Relaxed structures from a DFT study of C on Si's site near the interface of SiO2 on 4H-SiC(1-100)

They can include metastable forms and reference structures, such as a clean host or a free molecule. Learned potentials proposed many of the starting structures, and made any amorphous part.

A periodic cell (C81H4O69Si111, charge +2), relaxed in r2SCAN:
265
Lattice="12.3112 0 0 0 10.0772 0 -0.1149 0.7693 25.09" pbc="T T T"
C 4.621 7.198 0.147
Si 7.624 5.157 0.171
Si 4.534 5.282 0.163
C 7.783 7.066 0.176
C 1.497 7.191 0.233
H 3.045 10.041 0.168
Si 10.75 5.137 0.336
Si 1.488 5.3 0.305
C 10.744 7.033 0.347
Si 6.1 2.7 1.134
Si 3.034 2.793 1.118
C 9.157 4.549 1.127
C 6.08 4.585 1.053
Si 3.064 7.775 1.126
Si 6.163 7.788 1.062
Si 9.188 2.703 1.222
Si 12.301 2.661 1.152
C -0.005 4.549 1.172
C 3.043 4.687 1.185
Si 9.217 7.786 1.207
Si 12.292 7.78 1.179
C 3.051 9.642 1.193
C 6.176 9.665 1.155
C 9.2 9.666 1.172
C 12.239 9.652 1.186
Si 1.505 0.209 2.034
Si 4.598 0.217 2.019
C 1.534 2.1 2.03
C 4.558 2.113 2.008
Si 7.668 0.205 2.086
Si 10.731 0.202 2.091
C 7.638 2.098 2.07
C 10.748 2.094 2.071
Si 6.115 5.228 2.873
Si 9.183 5.223 2.91
Si 12.286 5.213 2.943
Si 3.053 5.262 2.945
C 6.155 7.129 2.854
C 9.209 7.121 2.941
C 12.287 7.115 2.936
C 3.063 7.151 2.918
Si 1.517 2.72 3.812
Si 4.576 2.724 3.799
Si 7.655 2.72 3.829
Si 10.745 2.717 3.832
C 1.516 4.609 3.84
C 4.593 4.615 3.812
C 7.649 4.609 3.804
C 10.73 4.605 3.816
Si 10.751 7.749 3.832
Si 1.519 7.763 3.814
Si 4.609 7.768 3.787
Si 7.664 7.754 3.812
C 1.504 9.648 3.817
C 7.672 9.639 3.845
C 10.739 9.635 3.85
C 4.601 9.655 3.804
Si 3.05 0.199 4.696
Si 6.126 0.205 4.706
Si 9.206 0.2 4.729
Si 12.284 0.2 4.715
C 3.047 2.094 4.703
C 6.117 2.098 4.7
C 9.203 2.096 4.721
C 12.285 2.095 4.71
Si 1.511 5.236 5.613
Si 4.595 5.242 5.59
Si 7.662 5.241 5.586
Si 10.739 5.238 5.594
C 1.521 7.131 5.601
C 4.609 7.139 5.584
C 7.67 7.133 5.59
C 10.746 7.129 5.605
Si 3.042 2.718 6.473
Si 6.125 2.726 6.467
Si 9.21 2.724 6.493
Si 12.278 2.716 6.482
C 3.056 4.609 6.501
C 6.128 4.614 6.484
C 9.205 4.612 6.489
C 12.271 4.604 6.495
Si -0.025 7.758 6.478
Si 3.063 7.757 6.48
Si 6.144 7.765 6.483
Si 9.205 7.762 6.48
C -0.031 9.642 6.494
C 3.047 9.644 6.48
C 9.208 9.649 6.502
C 6.131 9.652 6.483
C 4.588 2.096 7.337
C 1.496 2.089 7.365
C 7.666 2.113 7.372
C 10.748 2.096 7.398
Si 1.505 10.272 7.373
Si 4.586 10.279 7.352
Si 7.667 10.294 7.361
Si 10.748 10.281 7.383
Si 3.057 5.233 8.286
Si 6.132 5.245 8.254
Si 9.214 5.242 8.266
Si 12.267 5.222 8.278
C -0.011 7.117 8.259
C 3.072 7.128 8.273
C 6.168 7.138 8.279
C 9.213 7.138 8.264
Si 1.485 2.702 9.133
Si 4.587 2.723 9.086
Si 7.665 2.732 9.147
Si 4.626 7.754 9.141
Si 10.745 7.766 9.131
C 4.589 9.635 9.126
C 7.662 9.666 9.134
Si 10.751 2.699 9.188
C 1.491 4.593 9.158
C 4.614 4.612 9.182
C 7.671 4.646 9.15
C 10.725 4.587 9.205
Si 1.521 7.748 9.155
Si 7.704 7.802 9.162
C 1.496 9.633 9.16
C 10.751 9.645 9.17
C 3.05 2.061 9.927
C 6.106 2.098 9.976
Si 3.05 10.242 10.012
Si 9.196 10.245 10.028
Si 6.111 10.295 9.99
C -0.018 2.091 10.12
C 9.194 2.062 10.052
Si -0.029 10.267 10.086
C 10.92 7.067 10.818
Si 1.487 5.228 10.928
Si 7.69 5.298 10.908
C 1.541 7.12 10.936
C 4.681 7.127 10.93
Si 4.652 5.23 10.992
Si 10.754 5.243 11.005
C 7.795 7.295 11.043
Si 3.029 2.715 11.625
Si 6.059 2.712 11.722
Si 9.223 2.689 11.805
C 3.041 4.601 11.761
C 9.143 4.59 11.835
Si 3.112 7.713 11.794
Si -0.018 7.755 11.818
C 9.139 9.509 11.815
C 3.06 9.583 11.8
C 6.1 9.712 11.769
Si -0.031 2.721 11.942
C -0.039 4.618 11.948
C 6.235 4.591 11.884
Si 6.113 7.856 11.867
C -0.04 9.608 11.887
C 8.717 8.078 11.97
C 4.512 2.123 12.608
C 7.608 2.14 12.636
C 1.61 2.048 12.67
C 10.705 2.005 12.722
Si 1.548 10.216 12.712
Si 4.554 10.315 12.67
Si 7.576 10.359 12.69
Si 10.729 10.19 12.816
O 8.726 4.949 13.197
O 3.295 6.942 13.24
O 8.797 7.66 13.242
O 12.184 7.087 13.306
Si 2.987 5.353 13.472
O 6.287 7.528 13.491
Si 7.168 4.458 13.56
Si 0.062 5.495 13.631
H 10.63 2.369 13.759
O 7.336 2.835 13.893
O 2.11 2.523 13.965
H 4.611 9.845 14.069
Si 3.754 2.792 14.155
O 1.554 5.272 14.197
O 1.71 9.695 14.229
O 7.567 9.75 14.2
O 3.995 4.418 14.345
Si 7.558 8.127 14.342
O 10.775 9.724 14.373
O 11.363 5.07 14.807
O 6.636 5.131 14.882
O 4.201 2.076 15.501
O 2.809 7.727 15.742
Si 1.768 8.978 15.683
O 7.715 7.78 15.889
Si 11.198 9.368 15.916
O 0.246 8.483 15.966
Si 11.328 4.668 16.381
Si 6.105 5.151 16.417
O 11.008 3.083 16.458
O 5.091 6.414 16.48
O 9.981 8.632 16.642
O 11.527 0.61 16.757
O 2.281 10.086 16.757
Si 4.192 2.828 16.944
Si 3.986 7.518 16.856
O 5.485 3.77 16.974
O 2.953 3.854 17.093
O 0.45 4.921 17.125
O 10.124 5.451 17.098
O 4.623 9.018 17.114
O 7.433 5.247 17.272
Si 8.523 8.325 17.26
Si 11.699 2.018 17.466
O 0.936 2.414 17.703
Si 3.58 10.137 17.745
Si 1.528 3.92 17.837
O 7.769 9.613 17.937
O 4.165 1.56 17.952
Si 8.804 5.508 18.033
O 3.235 7.09 18.228
O 8.658 7.119 18.358
O 11.032 2.108 18.925
O 8.902 4.34 19.164
O 3.166 9.576 19.208
O 1.796 4.332 19.372
Si 8.013 10.184 19.482
Si 3.316 7.996 19.575
O 9.587 9.763 19.594
O 7.887 1.763 19.769
O 4.801 7.755 20.156
Si 8.56 3.216 20.32
O 11.678 8.126 20.344
O 7.01 9.291 20.449
Si 11.283 2.134 20.529
O 2.073 7.583 20.494
Si 10.669 9.355 20.722
Si 1.197 4.323 20.873
O 0.2 3.058 21.012
O 11.539 10.69 21.036
O 9.903 2.753 21.103
O 0.374 5.715 21.082
Si 0.594 7.321 21.08
Si 6.106 8.05 21.054
O 6.931 6.657 21.23
O 7.78 4.151 21.438
O 2.435 4.133 21.939
O 9.664 8.973 21.929
Si 7.791 5.621 22.147
O 9.232 6.41 22.348
O 5.513 8.34 22.529
O 0.591 7.898 22.585
Si 9.361 7.88 23.035
O 2.941 8.951 23.103
Si 2.746 4.506 23.479
Si 1.409 8.796 23.629
Si 4.481 8.932 23.596
O 4.097 5.42 23.749
O 7.304 5.459 23.704
O 0.778 10.312 23.682
O 4.963 10.499 23.734
O 7.648 0.904 23.852
O 10.499 0.877 23.882
O 1.464 5.425 23.902
O 8.002 8.251 23.909
H 10.697 5.491 24.016
O 10.614 8.145 24.053
Si 6.171 1.127 24.542
Si 11.99 1.051 24.55
Si 9.073 1.218 24.584
O 2.863 3.266 24.567
O 5.962 2.735 24.747
O -0.09 2.669 24.763
O 9.081 2.838 24.811

A periodic cell (C81H4O69Si111, charge +3, net moment 1 μB), relaxed in r2SCAN:
265
Lattice="12.3112 0 0 0 10.0772 0 -0.1149 0.7693 25.09" pbc="T T T"
C 7.832 7.048 0.14
C 4.64 7.192 0.149
Si 7.633 5.136 0.154
Si 4.542 5.275 0.153
C 1.501 7.185 0.229
H 3.056 10.034 0.161
Si 10.756 5.107 0.318
Si 1.499 5.293 0.294
C 10.746 7.007 0.321
C 6.092 4.583 1.047
Si 0.002 2.655 1.144
Si 6.11 2.694 1.126
Si 3.044 2.79 1.102
C 9.166 4.54 1.121
Si 3.072 7.773 1.132
Si 6.162 7.797 1.084
C 6.193 9.663 1.148
Si 9.197 2.693 1.218
C 0.006 4.546 1.164
C 3.053 4.684 1.179
Si 0 7.789 1.189
Si 9.227 7.812 1.231
C 3.064 9.638 1.187
C 9.215 9.67 1.167
C 12.25 9.652 1.179
Si 1.519 0.207 2.033
Si 4.606 0.215 2.016
C 1.547 2.099 2.023
C 4.569 2.11 1.998
Si 7.677 0.207 2.087
Si 10.748 0.205 2.091
C 7.648 2.094 2.065
C 10.761 2.093 2.065
Si -0.014 5.209 2.937
Si 6.124 5.222 2.867
Si 9.195 5.216 2.904
Si 3.061 5.257 2.939
C -0.014 7.11 2.932
C 3.072 7.147 2.918
C 6.169 7.124 2.854
C 9.223 7.117 2.936
Si 1.53 2.717 3.808
Si 4.586 2.719 3.792
Si 7.666 2.716 3.824
Si 10.758 2.715 3.827
C 1.526 4.607 3.837
C 4.603 4.611 3.805
C 7.66 4.605 3.796
C 10.743 4.603 3.809
Si 1.532 7.76 3.825
Si 4.614 7.765 3.791
Si 7.672 7.753 3.817
Si 10.77 7.75 3.837
C 1.519 9.645 3.813
C 7.686 9.635 3.84
C 10.754 9.633 3.845
C 4.614 9.65 3.798
Si -0.011 0.198 4.716
Si 3.064 0.195 4.698
Si 6.136 0.2 4.705
Si 9.22 0.198 4.726
C -0.013 2.093 4.707
C 3.061 2.09 4.699
C 6.128 2.092 4.692
C 9.216 2.092 4.712
Si 1.52 5.234 5.614
Si 4.603 5.235 5.585
Si 7.672 5.234 5.58
Si 10.752 5.234 5.589
C 1.527 7.129 5.61
C 4.616 7.132 5.58
C 7.682 7.127 5.583
C 10.763 7.125 5.6
Si -0.018 2.718 6.48
Si 3.056 2.714 6.471
Si 6.136 2.716 6.46
Si 9.223 2.719 6.485
C -0.031 4.606 6.499
C 3.068 4.604 6.499
C 6.138 4.603 6.472
C 9.218 4.605 6.475
Si -0.015 7.753 6.498
Si 3.074 7.751 6.492
Si 6.151 7.756 6.476
Si 9.222 7.758 6.465
C -0.012 9.639 6.491
C 3.064 9.638 6.479
C 6.145 9.642 6.477
C 9.227 9.645 6.494
C 4.603 2.086 7.335
C 1.511 2.087 7.361
C 7.68 2.096 7.357
C 10.763 2.102 7.395
Si 1.524 10.27 7.376
Si 4.601 10.269 7.36
Si 7.681 10.283 7.355
Si 10.769 10.284 7.376
Si 6.139 5.226 8.246
Si 9.222 5.234 8.248
C 9.227 7.13 8.236
Si -0.037 5.226 8.286
Si 3.068 5.227 8.29
C -0.024 7.12 8.295
C 3.081 7.123 8.284
C 6.17 7.12 8.263
Si 1.502 2.704 9.13
Si 4.603 2.711 9.088
Si 7.675 2.711 9.129
C 7.684 4.609 9.119
Si 7.713 7.777 9.107
Si 10.736 7.773 9.123
C 4.612 9.621 9.131
C 7.689 9.645 9.125
Si 10.77 2.716 9.187
C 1.499 4.591 9.157
C 4.627 4.598 9.181
C 10.726 4.615 9.221
Si 1.529 7.747 9.167
Si 4.642 7.738 9.161
C 1.518 9.633 9.156
C 10.777 9.646 9.151
C 3.065 2.053 9.927
C 6.127 2.074 9.97
C 9.212 2.059 10.039
Si 3.073 10.234 10.024
Si 9.231 10.248 10.002
Si 6.14 10.268 10.002
C -0.004 2.097 10.112
Si -0.004 10.273 10.08
Si 1.482 5.234 10.929
Si 7.712 5.259 10.864
C 1.5 7.126 10.943
Si 4.667 5.223 10.999
Si 10.683 5.277 11.025
C 4.731 7.117 10.95
C 7.907 7.237 10.983
C 10.532 7.237 11.003
C 9.225 7.911 11.384
Si 3.046 2.712 11.625
Si 6.089 2.678 11.72
Si 9.233 2.661 11.799
C 3.042 4.6 11.756
C 9.131 4.559 11.841
Si 3.13 7.701 11.799
Si 12.238 7.777 11.815
C 9.237 9.402 11.767
C 3.089 9.575 11.808
C 6.15 9.673 11.774
Si -0.029 2.739 11.93
C 6.255 4.567 11.875
C 12.239 4.657 11.926
Si 6.261 7.818 11.857
C 0 9.617 11.866
C 4.534 2.103 12.604
C 7.639 2.058 12.633
C 1.622 2.045 12.67
C 10.717 1.985 12.706
Si 1.57 10.205 12.718
Si 7.685 10.221 12.669
Si 4.604 10.284 12.678
Si 10.766 10.165 12.771
O 8.726 4.982 13.186
O 3.3 6.934 13.246
O 12.169 7.098 13.293
Si 2.981 5.346 13.474
O 6.468 7.44 13.461
Si 7.173 4.446 13.561
Si 0.042 5.508 13.632
H 10.637 2.332 13.748
O 7.418 2.807 13.858
O 2.126 2.51 13.959
O 9.035 7.337 13.957
H 4.653 9.822 14.079
Si 3.77 2.782 14.154
O 1.538 5.264 14.178
O 7.711 9.639 14.183
O 1.684 9.663 14.23
O 3.995 4.408 14.335
O 10.768 9.719 14.332
Si 7.633 8.027 14.486
O 11.347 5.066 14.798
O 6.639 5.055 14.91
O 4.225 2.071 15.496
Si 1.693 8.959 15.697
O 2.714 7.691 15.777
Si 11.105 9.371 15.9
O 0.16 8.49 15.973
O 7.43 7.883 16.077
Si 11.281 4.684 16.378
Si 6.068 5.143 16.436
O 5.011 6.372 16.43
O 10.944 3.102 16.462
O 9.832 8.671 16.576
O 11.429 0.616 16.747
Si 3.935 7.492 16.849
O 2.216 10.074 16.758
Si 4.168 2.818 16.944
O 5.458 3.764 17.014
O 2.913 3.832 17.052
O 0.409 4.924 17.118
O 10.078 5.481 17.084
O 4.56 9 17.085
O 7.377 5.297 17.315
Si 8.415 8.37 17.312
Si 11.641 2.023 17.45
O 0.885 2.409 17.668
Si 3.531 10.123 17.727
Si 1.492 3.909 17.806
O 4.114 1.545 17.942
Si 8.772 5.551 18.042
O 7.72 9.673 18.018
O 3.249 7.063 18.258
O 8.645 7.158 18.398
O 11.01 2.119 18.928
O 8.891 4.376 19.172
O 3.137 9.567 19.198
O 1.783 4.321 19.341
Si 8.012 10.225 19.538
Si 3.325 7.999 19.582
O 9.588 9.794 19.615
O 7.885 1.795 19.81
O 4.815 7.801 20.174
Si 8.569 3.244 20.321
O 11.705 8.15 20.334
Si 11.284 2.157 20.525
O 2.101 7.586 20.531
O 7.035 9.327 20.531
Si 10.695 9.379 20.708
Si 1.203 4.329 20.846
O 0.207 3.069 21.011
O 11.549 10.715 21.043
O 9.914 2.791 21.11
O 0.382 5.723 21.067
Si 0.607 7.327 21.073
Si 6.121 8.072 21.069
O 6.949 6.675 21.227
O 7.772 4.153 21.445
O 2.445 4.146 21.917
O 9.706 8.974 21.931
Si 7.786 5.62 22.131
O 9.242 6.394 22.346
O 0.575 7.895 22.592
O 5.543 8.317 22.564
Si 9.38 7.865 22.996
O 2.953 8.934 23.106
Si 2.755 4.506 23.455
Si 1.417 8.79 23.618
Si 4.493 8.927 23.595
O 4.105 5.422 23.741
O 7.304 5.462 23.692
O 0.795 10.308 23.681
O 4.967 10.496 23.734
O 7.66 0.892 23.847
O 10.512 0.871 23.878
O 1.474 5.424 23.892
O 8.043 8.256 23.922
H 10.707 5.47 23.996
O 10.593 8.152 24.074
Si 6.181 1.124 24.529
Si 12.005 1.051 24.538
Si 9.086 1.218 24.569
O 2.872 3.268 24.553
O 5.977 2.731 24.739
O -0.079 2.667 24.756
O 9.09 2.835 24.804

A periodic cell (C81H4O69Si111, charge +4), relaxed in r2SCAN:
265
Lattice="12.3112 0 0 0 10.0772 0 -0.1149 0.7693 25.09" pbc="T T T"
Si 7.627 5.104 0.13
C 7.878 7.015 0.084
C 4.645 7.193 0.135
Si 4.531 5.273 0.152
C 1.483 7.188 0.224
H 3.044 10.045 0.164
Si 10.739 5.085 0.309
Si 1.487 5.295 0.295
C 10.71 6.987 0.281
C 6.085 4.588 1.044
Si 6.098 2.696 1.132
Si 12.3 2.659 1.148
Si 3.03 2.796 1.112
C 9.154 4.537 1.126
Si 3.057 7.782 1.134
Si 6.122 7.816 1.116
Si 9.184 2.689 1.226
C 12.302 4.553 1.166
C 3.042 4.692 1.185
Si 9.207 7.84 1.247
Si 12.3 7.803 1.195
C 3.051 9.645 1.188
C 6.183 9.67 1.153
C 9.201 9.682 1.17
C 12.234 9.659 1.18
Si 1.505 0.215 2.04
Si 4.588 0.226 2.026
C 1.531 2.106 2.031
C 4.556 2.118 2.007
Si 7.663 0.217 2.099
Si 10.737 0.215 2.101
C 7.634 2.1 2.074
C 10.749 2.099 2.073
Si 6.112 5.228 2.872
Si 9.178 5.22 2.908
Si 12.278 5.216 2.941
Si 3.045 5.267 2.946
C 6.154 7.132 2.864
C 9.204 7.125 2.932
C 12.274 7.119 2.93
C 3.055 7.157 2.92
Si 1.512 2.727 3.817
Si 4.571 2.73 3.802
Si 7.652 2.726 3.835
Si 10.742 2.725 3.837
C 1.507 4.618 3.842
C 4.588 4.622 3.81
C 7.645 4.616 3.802
C 10.724 4.614 3.815
Si 1.512 7.771 3.831
Si 4.592 7.778 3.804
Si 7.656 7.766 3.832
Si 10.753 7.762 3.848
C 7.672 9.645 3.848
C 1.501 9.655 3.819
C 4.598 9.661 3.806
C 10.737 9.643 3.852
Si 3.046 0.208 4.706
Si 6.122 0.213 4.716
Si 9.205 0.21 4.739
Si 12.283 0.208 4.728
C 3.043 2.102 4.704
C 6.113 2.105 4.701
C 9.201 2.104 4.722
C 12.281 2.104 4.716
Si 1.498 5.248 5.622
Si 4.586 5.249 5.593
Si 7.655 5.249 5.591
Si 10.73 5.248 5.599
C 1.502 7.142 5.616
C 4.597 7.146 5.588
C 7.666 7.141 5.593
C 10.741 7.138 5.608
Si 3.036 2.728 6.477
Si 6.12 2.732 6.47
Si 9.206 2.733 6.496
Si 12.274 2.73 6.49
C 3.046 4.618 6.503
C 6.12 4.619 6.482
C 9.199 4.62 6.491
C 12.258 4.619 6.51
Si 3.051 7.765 6.496
Si 6.133 7.772 6.489
Si 9.204 7.773 6.488
Si 12.269 7.765 6.517
C 3.044 9.652 6.487
C 6.129 9.658 6.486
C 9.211 9.66 6.504
C 12.279 9.651 6.502
C 4.583 2.102 7.339
C 1.491 2.099 7.37
C 7.663 2.114 7.366
C 10.745 2.113 7.408
Si 1.503 10.282 7.386
Si 4.585 10.285 7.364
Si 7.668 10.298 7.37
Si 10.75 10.289 7.396
Si 3.043 5.247 8.292
Si 12.251 5.249 8.296
Si 6.12 5.254 8.254
Si 9.2 5.263 8.265
C 3.054 7.139 8.288
C 6.154 7.143 8.271
C 9.206 7.149 8.254
C 12.252 7.136 8.315
Si 1.481 2.718 9.137
Si 4.577 2.733 9.088
Si 7.658 2.739 9.132
C 7.661 4.632 9.14
C 4.595 9.641 9.134
C 7.676 9.67 9.137
Si 10.759 2.734 9.19
C 1.474 4.603 9.167
C 4.602 4.618 9.184
C 10.701 4.63 9.249
Si 1.498 7.761 9.176
Si 4.62 7.758 9.157
Si 7.699 7.791 9.158
Si 10.696 7.773 9.203
C 1.499 9.648 9.168
C 10.76 9.656 9.169
C 3.043 2.069 9.938
C 6.105 2.095 9.965
C 9.19 2.075 10.044
Si 3.055 10.249 10.028
Si 6.128 10.29 10.002
Si 9.224 10.252 10.039
C -0.025 2.108 10.131
Si -0.026 10.277 10.1
Si 1.461 5.252 10.935
Si 7.668 5.313 10.879
C 4.689 7.143 10.945
Si 4.627 5.252 10.996
C 1.476 7.139 10.953
C 7.824 7.249 10.982
Si 10.683 5.305 11.053
C 10.526 7.233 11.059
Si 3.022 2.734 11.634
Si 6.035 2.716 11.692
Si 9.265 2.674 11.77
C 3.017 4.615 11.765
Si 3.098 7.719 11.798
Si 6.227 7.825 11.838
Si 12.212 7.77 11.846
C 9.151 7.877 11.779
C 9.222 9.511 11.784
C 3.077 9.592 11.804
C 6.138 9.71 11.779
Si -0.035 2.757 11.939
C 6.212 4.582 11.877
C 9.064 4.555 11.884
C -0.02 9.623 11.89
C 12.222 4.658 11.953
C 4.511 2.121 12.615
C 1.609 2.05 12.698
C 10.692 2.007 12.741
C 7.566 2.095 12.673
Si 1.561 10.209 12.729
Si 4.589 10.301 12.686
Si 7.701 10.26 12.67
Si 10.755 10.187 12.817
O 8.7 4.871 13.228
O 3.28 6.948 13.242
O 9.076 7.531 13.182
O 12.202 7.111 13.336
O 6.486 7.437 13.432
Si 7.097 4.474 13.548
Si 2.97 5.365 13.484
Si 0.048 5.52 13.655
H 10.616 2.39 13.771
O 7.409 2.808 13.843
O 2.111 2.511 13.979
H 4.644 9.841 14.087
Si 3.753 2.799 14.179
O 1.538 5.259 14.201
Si 7.828 8.005 14.221
O 7.726 9.642 14.164
O 1.757 9.686 14.235
O 3.978 4.424 14.345
O 10.829 9.734 14.375
O 11.346 5.073 14.81
O 6.549 5.036 14.891
O 4.243 2.094 15.511
O 2.873 7.716 15.745
Si 1.819 8.958 15.689
O 7.892 7.668 15.792
Si 11.258 9.352 15.917
O 0.299 8.456 15.953
O 11.057 3.062 16.433
Si 11.365 4.651 16.383
Si 6.122 5.119 16.46
O 5.145 6.404 16.546
O 10.061 8.614 16.666
O 11.601 0.592 16.753
O 2.32 10.072 16.76
Si 4.024 7.505 16.887
Si 4.216 2.813 16.979
O 2.981 3.842 17.104
O 5.509 3.752 17.052
O 0.496 4.911 17.096
O 10.188 5.427 17.139
O 7.514 5.182 17.199
Si 8.58 8.266 17.2
O 4.654 9.001 17.168
Si 11.736 2.003 17.457
O 0.964 2.409 17.731
Si 1.553 3.916 17.84
Si 3.599 10.118 17.773
O 7.795 9.55 17.871
O 4.183 1.54 17.973
Si 8.841 5.475 18.022
O 3.233 7.075 18.239
O 8.669 7.083 18.335
O 11.034 2.095 18.903
O 8.904 4.313 19.162
O 3.159 9.56 19.231
O 1.798 4.348 19.376
Si 8.021 10.138 19.407
Si 3.308 7.978 19.585
O 9.598 9.735 19.552
O 7.89 1.715 19.709
O 4.786 7.729 20.186
Si 8.556 3.16 20.278
O 11.691 8.099 20.317
O 7.029 9.248 20.399
Si 11.282 2.118 20.503
O 2.08 7.561 20.525
Si 10.692 9.341 20.66
Si 1.188 4.31 20.866
O 0.188 3.047 21.004
Si 6.116 8.033 21.028
O 11.551 10.669 21.008
O 9.888 2.702 21.086
O 0.365 5.699 21.109
Si 0.593 7.301 21.075
O 6.937 6.634 21.226
O 7.759 4.088 21.408
O 2.426 4.113 21.938
O 9.695 8.943 21.889
Si 7.775 5.555 22.099
O 9.233 6.344 22.315
O 5.57 8.353 22.53
O 0.555 7.903 22.587
Si 9.378 7.82 22.932
O 2.952 8.919 23.099
Si 2.742 4.497 23.464
Si 1.412 8.794 23.604
Si 4.5 8.929 23.567
O 4.093 5.417 23.745
O 7.311 5.413 23.672
O 0.791 10.312 23.684
O 4.955 10.499 23.736
O 7.649 0.882 23.853
O 10.502 0.864 23.879
O 1.465 5.424 23.897
O 8.062 8.235 23.909
H 10.688 5.443 23.988
O 10.55 8.14 24.062
Si 6.169 1.128 24.528
Si 11.996 1.056 24.534
Si 9.076 1.222 24.565
O 2.861 3.266 24.568
O 5.969 2.733 24.746
O -0.094 2.672 24.759
O 9.078 2.836 24.809
